Relaxed structures from a DFT study of one Cu atom on free-standing monolayer 1H-MoS2 with two neighbouring empty S columns

They can include metastable forms and reference structures, such as a clean host or a free molecule. Learned potentials proposed many of the starting structures, and made any amorphous part.

A slab (CuMo27S50, net moment 1 μB), relaxed in r2SCAN+rVV10:
78
Lattice="14.2758 8.2421 0 -14.2758 8.2421 0 0 0 17" pbc="T T F"
S -5.552 4.116 6.83
S -2.335 4.053 6.819
S 3.929 4.074 6.846
S 7.141 4.128 6.834
S -0.794 6.846 6.836
S 2.371 6.832 6.837
S -7.187 6.878 6.833
S -3.972 6.861 6.828
S 5.564 6.865 6.837
S 8.803 6.896 6.836
S -8.793 9.612 6.843
S -5.565 9.623 6.833
S -2.37 9.631 6.825
S 0.795 9.616 6.826
S 3.956 9.627 6.83
S 7.168 9.621 6.832
S 10.439 9.624 6.815
S -3.923 12.393 6.827
S -0.735 12.444 6.809
S 5.516 12.38 6.835
S 2.303 12.452 6.825
S -2.165 15.191 6.764
S 2.152 1.252 6.853
S 0.741 3.994 6.852
S -10.47 6.905 6.852
Mo -0.593 15.879 8.307
Mo -2.245 2.242 8.365
Mo 0.628 2.2 8.429
Mo 3.875 2.242 8.399
Mo -7.158 5.04 8.381
Mo -3.957 5.015 8.376
Mo -0.793 4.995 8.392
Mo 2.352 4.988 8.396
Mo 5.541 5.023 8.386
Mo -12.112 7.717 8.404
Mo -8.794 7.791 8.39
Mo -5.571 7.782 8.38
Mo -2.381 7.786 8.38
Mo 0.791 7.775 8.383
Mo 3.962 7.781 8.384
Mo 7.179 7.788 8.381
Mo 10.45 7.82 8.367
Mo -7.165 10.532 8.384
Mo 5.553 10.538 8.381
Mo 8.774 10.527 8.38
Mo -3.954 10.552 8.378
Mo -0.775 10.559 8.374
Mo 2.356 10.561 8.377
Mo -5.514 13.297 8.377
Mo -2.309 13.336 8.367
Mo 3.9 13.311 8.383
Mo 0.75 13.448 8.361
S -2.355 4.045 9.926
S -5.552 4.116 9.927
S 3.939 4.084 9.939
S 7.15 4.13 9.93
S 2.373 6.845 9.937
S -10.456 6.89 9.938
S -7.18 6.874 9.934
S -3.972 6.858 9.929
S -0.799 6.856 9.936
S 5.568 6.869 9.93
S 8.816 6.898 9.915
S -8.779 9.614 9.936
S -5.559 9.624 9.928
S -2.367 9.636 9.929
S 0.793 9.624 9.93
S 3.953 9.632 9.93
S 7.169 9.621 9.93
S 10.454 9.616 9.927
S -3.915 12.4 9.922
S 5.517 12.378 9.929
S -0.733 12.451 9.923
S 2.291 12.453 9.921
S -2.104 15.218 9.944
S 2.196 1.27 9.973
S 0.75 4.028 9.959
Cu -0.914 1.048 10.236

A slab (CuMo27S50, net moment 1 μB), relaxed in r2SCAN+rVV10:
78
Lattice="14.2758 8.2421 0 -14.2758 8.2421 0 0 0 17" pbc="T T F"
S -2.337 4.011 6.823
S 0.749 3.965 6.849
S -5.547 4.123 6.823
S 3.932 4.064 6.839
S -0.793 6.83 6.832
S 2.366 6.822 6.83
S -10.442 6.888 6.848
S -7.169 6.88 6.834
S -3.957 6.855 6.828
S 5.555 6.855 6.83
S 8.774 6.892 6.824
S 12.077 7.015 6.763
S -12.109 9.482 6.848
S -8.779 9.61 6.843
S -5.545 9.629 6.834
S -2.357 9.64 6.829
S 0.791 9.62 6.827
S 3.959 9.616 6.825
S 7.159 9.618 6.822
S 10.414 9.626 6.806
S -7.127 12.364 6.831
S -3.899 12.418 6.833
S 2.345 12.438 6.816
S 5.535 12.374 6.833
S -0.719 12.471 6.812
Mo 13.458 8.026 8.31
Mo 0.632 2.136 8.4
Mo -2.25 2.167 8.359
Mo -7.143 5.04 8.38
Mo -3.949 5.002 8.374
Mo -0.794 4.965 8.38
Mo 2.353 4.974 8.386
Mo 5.542 5.014 8.381
Mo 8.761 5.062 8.375
Mo -12.052 7.689 8.424
Mo -8.776 7.786 8.393
Mo -5.552 7.784 8.381
Mo -2.369 7.783 8.378
Mo 0.789 7.766 8.378
Mo 3.957 7.77 8.377
Mo 7.164 7.785 8.375
Mo 10.397 7.818 8.365
Mo -10.392 10.478 8.396
Mo -7.152 10.531 8.383
Mo 5.556 10.531 8.377
Mo 8.761 10.535 8.371
Mo -3.938 10.566 8.378
Mo -0.768 10.579 8.377
Mo 2.368 10.552 8.373
Mo 3.932 13.302 8.388
Mo -2.276 13.383 8.365
Mo 0.819 13.422 8.361
S -2.341 4 9.918
S 0.743 3.984 9.934
S -5.541 4.117 9.927
S 3.94 4.076 9.933
S -3.954 6.85 9.927
S -0.794 6.831 9.926
S 2.367 6.83 9.93
S -7.157 6.876 9.934
S 5.558 6.86 9.925
S 8.784 6.895 9.92
S 12.126 7.052 9.944
S -8.766 9.613 9.936
S -5.54 9.63 9.927
S -2.356 9.641 9.927
S 0.793 9.62 9.924
S 3.956 9.617 9.926
S 7.165 9.618 9.926
S 10.42 9.625 9.921
S -7.121 12.37 9.927
S -3.892 12.429 9.913
S 2.328 12.426 9.921
S 5.541 12.366 9.932
S -0.718 12.489 9.924
S -10.409 6.879 9.955
S -12.074 9.51 9.969
Cu 0.461 15.161 10.237

A slab (CuMo27S50, net moment 1 μB), relaxed in r2SCAN+rVV10:
78
Lattice="14.2758 8.2421 0 -14.2758 8.2421 0 0 0 17" pbc="T T F"
S 0.715 4.027 6.817
S 3.953 4.048 6.832
S -2.368 4.092 6.832
S -5.542 4.151 6.841
S -10.432 6.84 6.839
S 2.375 6.812 6.843
S 5.589 6.837 6.842
S -8.768 9.623 6.839
S 0.792 9.613 6.846
S 3.997 9.575 6.822
S 7.182 9.608 6.83
S 10.404 9.658 6.827
S 2.436 12.353 6.784
S 5.582 12.351 6.83
S -7.171 6.905 6.857
S -3.965 6.903 6.857
S -0.808 6.866 6.854
S 8.829 6.905 6.862
S 12.2 7.089 6.916
S -5.525 9.666 6.872
S -2.348 9.671 6.87
S -7.09 12.376 6.867
S -3.835 12.466 6.907
S -0.699 12.477 6.855
S -12.186 9.399 7.016
Mo -10.388 10.471 8.349
Mo 0.495 2.245 8.399
Mo -2.314 2.283 8.392
Mo -0.81 5.007 8.401
Mo 2.356 4.951 8.383
Mo 5.557 5.008 8.402
Mo -7.138 5.05 8.393
Mo -3.963 5.055 8.401
Mo 8.794 5.083 8.421
Mo -12.101 7.407 8.45
Mo 3.983 7.745 8.384
Mo -8.799 7.803 8.395
Mo -5.558 7.816 8.411
Mo -2.373 7.817 8.417
Mo 0.796 7.764 8.392
Mo 7.188 7.784 8.394
Mo 10.427 7.862 8.414
Mo -7.143 10.544 8.414
Mo 2.413 10.5 8.37
Mo 5.582 10.509 8.383
Mo -3.917 10.596 8.43
Mo -0.749 10.583 8.414
Mo 8.753 10.557 8.389
Mo 3.987 13.247 8.39
Mo 0.961 13.307 8.362
Mo -2.219 13.43 8.446
Mo 13.457 8.317 8.515
S 3.926 4.031 9.916
S -5.55 4.144 9.948
S 2.384 6.807 9.931
S 5.577 6.848 9.941
S -7.182 6.898 9.945
S -8.812 9.621 9.927
S 0.822 9.607 9.94
S 3.989 9.581 9.934
S 7.173 9.615 9.945
S 2.422 12.337 9.944
S 5.576 12.341 9.946
S 0.744 3.996 9.961
S -2.362 4.08 9.961
S 7.168 4.139 9.956
S -10.422 6.838 9.974
S -3.968 6.89 9.964
S -0.79 6.861 9.953
S 8.802 6.92 9.954
S -5.539 9.655 9.965
S -2.34 9.667 9.976
S 10.388 9.68 9.956
S -3.858 12.459 9.968
S -0.635 12.509 9.989
S 12.09 7.118 10.07
S -13.196 8.834 10.143
Cu 0.22 14.911 10.216

A slab (CuMo27S50, net moment 1 μB), relaxed in r2SCAN+rVV10:
78
Lattice="14.2758 8.2421 0 -14.2758 8.2421 0 0 0 17" pbc="T T F"
S 2.294 1.345 6.828
S 3.967 4.126 6.884
S 7.186 4.152 6.928
S -10.361 6.864 6.9
S -7.098 6.88 6.936
S 8.757 6.904 6.939
S 12.109 7.038 6.942
S -8.676 9.632 6.851
S -5.473 9.645 6.95
S 10.353 9.653 6.937
Cu 0.536 15.391 6.879
S 0.737 3.948 6.984
S -2.331 4.042 6.99
S -5.533 4.148 6.969
S -0.763 6.8 7.033
S 2.361 6.829 6.996
S -3.906 6.864 6.982
S 5.545 6.893 6.952
S -2.31 9.635 7.011
S 0.807 9.627 7.036
S 3.937 9.64 7.006
S 7.126 9.651 6.963
S -3.85 12.441 6.99
S 5.523 12.394 6.995
S -0.703 12.472 7.03
S 2.336 12.452 7.032
Mo -8.732 7.812 8.441
Mo -10.289 10.489 8.355
Mo 0.711 1.988 8.459
Mo -2.354 2.184 8.523
Mo 2.375 4.93 8.499
Mo -3.939 5.024 8.535
Mo 5.562 5.03 8.472
Mo -7.129 5.067 8.514
Mo 8.77 5.079 8.496
Mo -5.515 7.806 8.507
Mo 3.958 7.771 8.534
Mo 7.148 7.804 8.502
Mo 10.35 7.833 8.492
Mo -11.859 7.921 8.455
Mo -7.109 10.549 8.463
Mo -3.909 10.578 8.529
Mo 5.544 10.554 8.541
Mo 8.725 10.558 8.514
Mo -0.769 4.914 8.569
Mo -2.341 7.774 8.56
Mo 0.808 7.754 8.572
Mo 13.31 8.242 8.623
Mo -0.755 10.58 8.583
Mo 2.38 10.574 8.584
Mo -2.261 13.404 8.552
Mo 0.822 13.393 8.589
Mo 3.937 13.356 8.55
S 0.84 3.797 10.041
S 3.968 4.007 9.988
S -7.148 6.922 10.035
S 8.751 6.903 10.046
S -8.764 9.631 9.978
S -5.535 9.653 10.049
S -7.113 12.375 10.024
S -2.346 4.002 10.1
S -5.55 4.143 10.075
S -0.767 6.793 10.111
S 2.394 6.775 10.082
S 5.566 6.846 10.054
S -3.951 6.868 10.09
S -10.35 7.033 10.051
S 11.963 7.067 10.149
S -2.355 9.638 10.107
S 0.81 9.616 10.127
S 3.973 9.613 10.103
S 7.147 9.628 10.074
S 10.342 9.63 10.076
S -3.899 12.443 10.065
S 5.55 12.414 10.082
S -0.726 12.475 10.131
S 2.374 12.464 10.13
S -13.465 8.368 10.172

A slab (CuMo27S50, net moment 1 μB), relaxed in r2SCAN+rVV10:
78
Lattice="14.2758 8.2421 0 -14.2758 8.2421 0 0 0 17" pbc="T T F"
S 0.709 4.023 6.831
S 3.957 4.117 6.823
S -8.737 9.646 6.814
S 2.177 1.299 6.883
S -2.334 4.07 6.893
S -5.531 4.16 6.884
S 7.175 4.169 6.864
S -10.41 6.878 6.888
S -7.13 6.9 6.872
S -3.929 6.892 6.888
S -0.779 6.868 6.909
S 2.373 6.857 6.889
S 5.568 6.9 6.872
S 8.804 6.93 6.876
S 12.169 7.042 6.928
S -5.509 9.667 6.874
S -2.331 9.674 6.91
S 0.813 9.661 6.922
S 3.964 9.66 6.907
S 7.17 9.661 6.882
S 10.447 9.673 6.866
S 5.532 12.408 6.916
S -3.861 12.46 6.91
S -0.698 12.505 6.955
S 2.35 12.481 6.961
Mo 0.554 2.217 8.349
Mo 3.921 2.279 8.338
Mo -2.23 2.254 8.434
Mo -3.94 5.048 8.443
Mo 2.363 4.962 8.4
Mo 5.554 5.046 8.407
Mo -7.126 5.075 8.44
Mo 8.775 5.097 8.426
Mo -8.75 7.83 8.399
Mo -5.531 7.824 8.426
Mo 3.972 7.792 8.436
Mo 7.177 7.819 8.423
Mo 10.415 7.872 8.428
Mo -7.136 10.567 8.401
Mo -3.927 10.598 8.445
Mo 8.778 10.573 8.429
Mo -0.781 4.996 8.452
Mo -11.912 7.804 8.469
Mo -2.354 7.813 8.456
Mo 0.805 7.791 8.455
Mo 13.516 8.06 8.532
Mo -0.756 10.6 8.478
Mo 2.389 10.584 8.48
Mo 5.573 10.562 8.453
Mo 3.956 13.341 8.497
Mo -2.274 13.401 8.489
Mo 0.821 13.42 8.553
S 3.934 4.055 9.934
S -8.781 9.653 9.925
S 0.791 3.9 9.978
S -2.331 4.054 9.999
S -5.533 4.151 9.99
S 7.158 4.156 9.956
S 2.388 6.812 9.972
S -7.143 6.929 9.967
S -3.952 6.893 9.995
S -0.773 6.856 10.004
S 5.575 6.875 9.969
S 8.789 6.933 9.968
S -10.317 6.991 10.02
S 12.006 7.075 10.049
S 0.812 9.633 10.019
S 3.986 9.626 10.006
S 7.188 9.643 9.986
S -5.547 9.668 9.971
S -2.36 9.662 10.009
S 10.43 9.675 9.983
S -3.915 12.448 9.996
S 5.576 12.399 10.014
S -0.746 12.445 10.062
S 2.375 12.424 10.066
S 0.781 15.339 10.054
Cu 2.215 1.543 10.186

A slab (CuMo27S50, net moment 1 μB), relaxed in r2SCAN+rVV10:
78
Lattice="14.2758 8.2421 0 -14.2758 8.2421 0 0 0 17" pbc="T T F"
S 0.914 0.583 6.82
S -2.335 4.212 6.819
S -10.462 6.911 6.847
S -3.966 6.934 6.85
S 0.755 3.961 6.891
S 3.991 4.105 6.877
S -5.539 4.154 6.876
S 7.202 4.172 6.874
S 2.418 6.816 6.884
S -7.191 6.921 6.877
S -0.756 6.893 6.865
S 5.632 6.894 6.881
S 8.885 6.945 6.907
S 0.849 9.606 6.868
S 4.015 9.609 6.874
S 7.217 9.646 6.884
S -8.775 9.659 6.869
S -5.534 9.671 6.859
S -2.333 9.656 6.854
S 10.474 9.685 6.886
S -3.864 12.421 6.87
S -0.674 12.414 6.855
S 2.392 12.391 6.853
S 5.554 12.382 6.878
S -2.112 15.184 6.865
Mo 3.973 2.317 8.423
Mo -2.288 2.493 8.432
Mo 2.411 4.963 8.432
Mo -7.143 5.071 8.421
Mo -3.965 5.115 8.409
Mo -0.776 5.071 8.43
Mo 5.602 5.061 8.426
Mo -12.132 7.477 8.433
Mo -8.814 7.849 8.419
Mo -5.561 7.841 8.409
Mo -2.356 7.827 8.412
Mo 0.833 7.778 8.424
Mo 4.014 7.774 8.43
Mo 7.235 7.818 8.437
Mo 10.524 7.862 8.439
Mo -0.729 10.543 8.416
Mo 2.424 10.528 8.426
Mo 5.595 10.541 8.433
Mo -7.126 10.567 8.415
Mo -3.917 10.577 8.412
Mo 8.798 10.57 8.44
Mo -5.453 13.327 8.425
Mo -2.237 13.32 8.419
Mo 0.878 13.321 8.423
Mo 3.946 13.306 8.428
Mo -0.358 15.749 8.4
Mo 0.196 2.238 8.452
S 0.76 3.986 9.981
S 3.994 4.099 9.976
S -5.537 4.176 9.969
S -2.368 4.232 10.006
S 7.204 4.162 9.968
S 2.414 6.821 9.972
S -10.441 6.914 10.007
S -7.182 6.929 9.952
S -3.97 6.937 9.966
S -0.767 6.904 9.978
S 5.626 6.887 9.981
S 8.878 6.93 9.966
S 0.841 9.608 9.974
S 4.008 9.61 9.985
S 7.209 9.644 9.991
S -8.769 9.659 9.968
S -5.532 9.666 9.962
S -2.337 9.653 9.97
S 10.487 9.687 10.035
S -3.866 12.408 9.965
S -0.676 12.399 9.982
S 2.39 12.391 9.998
S 5.559 12.39 9.976
S -2.121 15.133 10.031
S 0.938 0.59 10.112
Cu -1.399 0.842 10.181

A slab (CuMo27S50, net moment 1 μB), relaxed in r2SCAN+rVV10:
78
Lattice="14.2758 8.2421 0 -14.2758 8.2421 0 0 0 17" pbc="T T F"
S -2.317 4.181 6.835
S 4.009 4.203 6.783
S 7.217 4.18 6.825
S 5.638 6.927 6.844
S -8.7 9.627 6.78
S -5.493 9.646 6.828
S -2.315 9.636 6.849
S -3.861 12.404 6.843
S -0.678 12.401 6.849
S -2.139 15.166 6.841
S 0.797 0.563 6.87
S 0.782 3.952 6.915
S -5.523 4.159 6.87
S -7.178 6.912 6.87
S -3.945 6.907 6.853
S -0.746 6.879 6.864
S 2.42 6.852 6.864
S 8.869 6.94 6.861
S -10.506 6.952 6.881
S 0.854 9.614 6.87
S 4.015 9.638 6.862
S 7.22 9.667 6.859
S 10.506 9.678 6.875
S 2.376 12.417 6.871
S 5.541 12.41 6.881
Mo 4.107 2.413 8.32
Mo -2.209 2.474 8.437
Mo 2.444 5.001 8.404
Mo -7.133 5.073 8.417
Mo -3.951 5.094 8.419
Mo -0.759 5.065 8.436
Mo 5.613 5.08 8.37
Mo -5.542 7.831 8.397
Mo -2.343 7.812 8.414
Mo 0.84 7.783 8.42
Mo 4.024 7.797 8.408
Mo 7.238 7.831 8.402
Mo 10.503 7.838 8.407
Mo -8.8 7.853 8.403
Mo -0.73 10.539 8.418
Mo 2.426 10.542 8.427
Mo -7.092 10.563 8.355
Mo -3.905 10.563 8.394
Mo 5.6 10.557 8.42
Mo 8.813 10.571 8.418
Mo -5.454 13.324 8.383
Mo -2.252 13.306 8.407
Mo 0.829 13.31 8.442
Mo 3.929 13.33 8.442
Mo -0.417 15.679 8.433
Mo 0.166 2.228 8.492
Mo -12.161 7.522 8.477
S -7.17 6.931 9.94
S 5.637 6.892 9.947
S 8.861 6.921 9.933
Cu -11.791 9.66 9.886
S -8.727 9.688 9.923
S -5.526 9.666 9.939
S -7.069 12.401 9.917
S -3.883 12.399 9.944
S 0.803 4.011 9.984
S 4.003 4.112 9.96
S -5.526 4.16 9.967
S -2.333 4.194 10.024
S 2.435 6.843 9.956
S -10.431 6.938 10.018
S -3.959 6.923 9.966
S -0.754 6.898 9.982
S -2.337 9.643 9.967
S 0.847 9.61 9.975
S 4.022 9.622 9.975
S 7.221 9.65 9.967
S 10.492 9.663 9.967
S -0.703 12.392 9.996
S 2.379 12.401 10.007
S 5.559 12.4 9.971
S -2.183 15.144 9.977
S 0.512 0.498 10.22

A slab (CuMo27S50, net moment 1 μB), relaxed in r2SCAN+rVV10:
78
Lattice="14.2758 8.2421 0 -14.2758 8.2421 0 0 0 17" pbc="T T F"
Cu -0.663 1.678 6.699
S 11.983 7.031 7.021
S -0.747 12.433 7.029
S 2.378 12.424 7.023
S -2.321 4.063 7.091
S 7.146 4.147 7.135
S -5.539 4.156 7.102
S -0.765 6.84 7.101
S 2.391 6.809 7.128
S -7.154 6.935 7.132
S -3.955 6.892 7.102
S 5.568 6.868 7.123
S 8.772 6.921 7.112
S -10.331 7.022 7.094
S 0.81 9.627 7.076
S 3.982 9.627 7.086
S 7.174 9.644 7.101
S -5.558 9.661 7.124
S -2.361 9.651 7.084
S 10.402 9.671 7.104
S -3.927 12.43 7.09
S 5.569 12.41 7.078
S 0.814 15.326 7.052
S 0.817 3.877 7.157
S 3.929 4.043 7.179
S -8.807 9.655 7.182
Mo 13.514 8.018 8.518
Mo 0.819 13.412 8.537
Mo -3.938 5.046 8.648
Mo -2.353 7.806 8.641
Mo 0.809 7.789 8.646
Mo 10.404 7.859 8.646
Mo -3.931 10.588 8.647
Mo -0.76 10.593 8.614
Mo 2.386 10.584 8.612
Mo 5.566 10.567 8.637
Mo 3.95 13.346 8.599
Mo -2.288 13.392 8.592
Mo -2.273 2.265 8.658
Mo -0.772 4.984 8.661
Mo 2.371 4.974 8.712
Mo 5.555 5.043 8.693
Mo -7.132 5.078 8.654
Mo 8.767 5.089 8.661
Mo -11.905 7.833 8.659
Mo -8.751 7.832 8.711
Mo -5.535 7.82 8.671
Mo 3.973 7.795 8.659
Mo 7.171 7.817 8.664
Mo -7.141 10.567 8.698
Mo 8.766 10.569 8.656
Mo 0.661 2.226 8.818
Mo 3.9 2.264 8.776
S 12.15 7.036 10.148
S -0.71 12.503 10.133
S 2.344 12.481 10.131
S -2.34 4.071 10.21
S -5.533 4.156 10.205
S 7.177 4.168 10.233
S -10.413 6.875 10.216
S -7.129 6.897 10.231
S -3.93 6.886 10.205
S -0.777 6.867 10.192
S 2.382 6.87 10.216
S 5.57 6.903 10.222
S 8.799 6.924 10.206
S -5.512 9.664 10.222
S -2.334 9.669 10.184
S 0.812 9.663 10.173
S 3.963 9.665 10.184
S 7.162 9.66 10.205
S 10.421 9.653 10.222
S 5.527 12.41 10.177
S -3.868 12.454 10.177
S 2.236 1.302 10.274
S 0.733 4.054 10.301
S 3.967 4.112 10.281
S -8.738 9.654 10.288

A slab (CuMo27S50, net moment 1 μB), relaxed in r2SCAN+rVV10:
78
Lattice="14.2758 8.2421 0 -14.2758 8.2421 0 0 0 17" pbc="T T F"
S 0.947 3.929 6.862
S -2.324 4.032 6.943
S 4.026 4.089 6.946
S -13.491 8.484 6.857
S 10.31 9.621 6.917
S 7.128 9.664 6.95
S -5.534 4.169 6.954
S -0.726 6.779 6.968
S 2.427 6.841 6.958
S -7.119 6.939 6.965
S -3.908 6.882 6.955
S 5.586 6.896 6.954
S 8.774 6.91 6.971
S -10.399 7.041 6.985
S 12.061 7.055 7.018
S -2.31 9.637 6.972
S 0.826 9.634 6.972
S -8.735 9.679 6.957
S -5.486 9.668 6.965
S 3.97 9.661 6.965
S -7.061 12.404 6.967
S -3.852 12.447 6.995
S -0.705 12.486 7.02
S 2.359 12.492 7.008
S 5.525 12.457 6.976
Mo 1.357 2.102 8.319
Mo -2.443 2.223 8.505
Mo 3.966 2.316 8.515
Mo -0.702 4.876 8.481
Mo -3.909 5.039 8.497
Mo 2.446 4.971 8.496
Mo -7.121 5.102 8.51
Mo 5.615 5.064 8.515
Mo 8.79 5.087 8.529
Mo -5.496 7.824 8.511
Mo -2.308 7.765 8.509
Mo 0.843 7.756 8.506
Mo 3.992 7.801 8.512
Mo 7.16 7.829 8.512
Mo 10.35 7.845 8.534
Mo -8.718 7.869 8.521
Mo -7.083 10.577 8.52
Mo -3.89 10.576 8.524
Mo -0.741 10.578 8.525
Mo 2.395 10.59 8.52
Mo 5.552 10.593 8.511
Mo 8.721 10.569 8.496
Mo 3.935 13.389 8.544
Mo -11.795 8.112 8.56
Mo 13.406 8.171 8.617
Mo -2.274 13.397 8.562
Mo 0.829 13.394 8.604
S -5.524 4.167 10.049
S -0.721 6.756 10.029
S 0.826 15.412 10.007
Cu -0.492 2.096 10.091
S 0.936 3.837 10.057
S -2.3 4.033 10.065
S 4.021 4.099 10.077
S 7.203 4.16 10.073
S 2.417 6.829 10.055
S -7.105 6.934 10.061
S -3.903 6.871 10.057
S 5.583 6.899 10.07
S 8.751 6.918 10.078
S -10.306 7.024 10.117
S 11.963 7.027 10.143
S -2.311 9.618 10.068
S 0.83 9.615 10.063
S -8.721 9.679 10.084
S -5.49 9.656 10.071
S 3.978 9.653 10.065
S 7.139 9.671 10.062
S 10.3 9.66 10.088
S -3.88 12.427 10.081
S -0.722 12.428 10.116
S 2.384 12.435 10.109
S 5.554 12.442 10.063

A slab (CuMo27S50, net moment 1 μB), relaxed in r2SCAN+rVV10:
78
Lattice="14.2758 8.2421 0 -14.2758 8.2421 0 0 0 17" pbc="T T F"
Cu -1.236 0.984 6.785
S 1.07 0.647 6.857
S -2.041 15.163 6.93
S 0.733 4.052 7.023
S -10.42 6.896 7.036
S 5.615 6.869 7.034
S 8.885 6.923 7.031
S 4.006 9.611 7.036
S 7.225 9.634 7.023
S 10.539 9.69 7.008
S -7.085 12.391 7.043
S -3.859 12.415 7.045
S -0.675 12.409 7.044
S 2.376 12.407 7.037
S 5.57 12.378 7.046
S 3.948 4.052 7.072
S -5.522 4.161 7.059
S -2.359 4.183 7.054
S 2.406 6.826 7.054
S -7.166 6.913 7.068
S -3.962 6.917 7.064
S -0.777 6.912 7.053
S -8.8 9.636 7.083
S 0.836 9.616 7.051
S -5.535 9.658 7.058
S -2.34 9.657 7.054
Mo 0.384 2.313 8.546
Mo -0.321 15.747 8.487
Mo 3.895 2.261 8.649
Mo -2.249 2.434 8.636
Mo 2.38 4.973 8.604
Mo 5.582 5.036 8.585
Mo -7.131 5.059 8.606
Mo -3.954 5.093 8.628
Mo -0.788 5.083 8.608
Mo -12.061 7.553 8.598
Mo -8.788 7.816 8.615
Mo -5.554 7.829 8.614
Mo -2.361 7.832 8.615
Mo 0.827 7.788 8.606
Mo 4.013 7.772 8.588
Mo 7.241 7.804 8.569
Mo 10.545 7.858 8.553
Mo 2.42 10.534 8.598
Mo 5.606 10.529 8.582
Mo -7.138 10.561 8.597
Mo -3.918 10.585 8.605
Mo -0.734 10.554 8.61
Mo 8.814 10.553 8.585
Mo -5.454 13.326 8.579
Mo 0.845 13.347 8.607
Mo 3.955 13.287 8.597
Mo -2.231 13.35 8.586
S 2.064 1.239 9.979
S 7.195 4.165 10.132
S 2.417 6.831 10.142
S 5.632 6.876 10.128
S 8.902 6.94 10.092
S 4.02 9.608 10.142
S 7.225 9.625 10.129
S 10.48 9.651 10.144
S -3.859 12.445 10.137
S 5.566 12.36 10.145
S -2.015 15.271 10.086
S 0.728 4.04 10.159
S -5.531 4.132 10.153
S 3.971 4.088 10.16
S -2.338 4.187 10.215
S -10.409 6.857 10.18
S -7.166 6.902 10.155
S -3.963 6.927 10.177
S -0.767 6.912 10.169
S 0.847 9.619 10.159
S -8.773 9.65 10.166
S -5.539 9.674 10.157
S -2.342 9.668 10.169
S -0.687 12.433 10.172
S 2.384 12.396 10.168
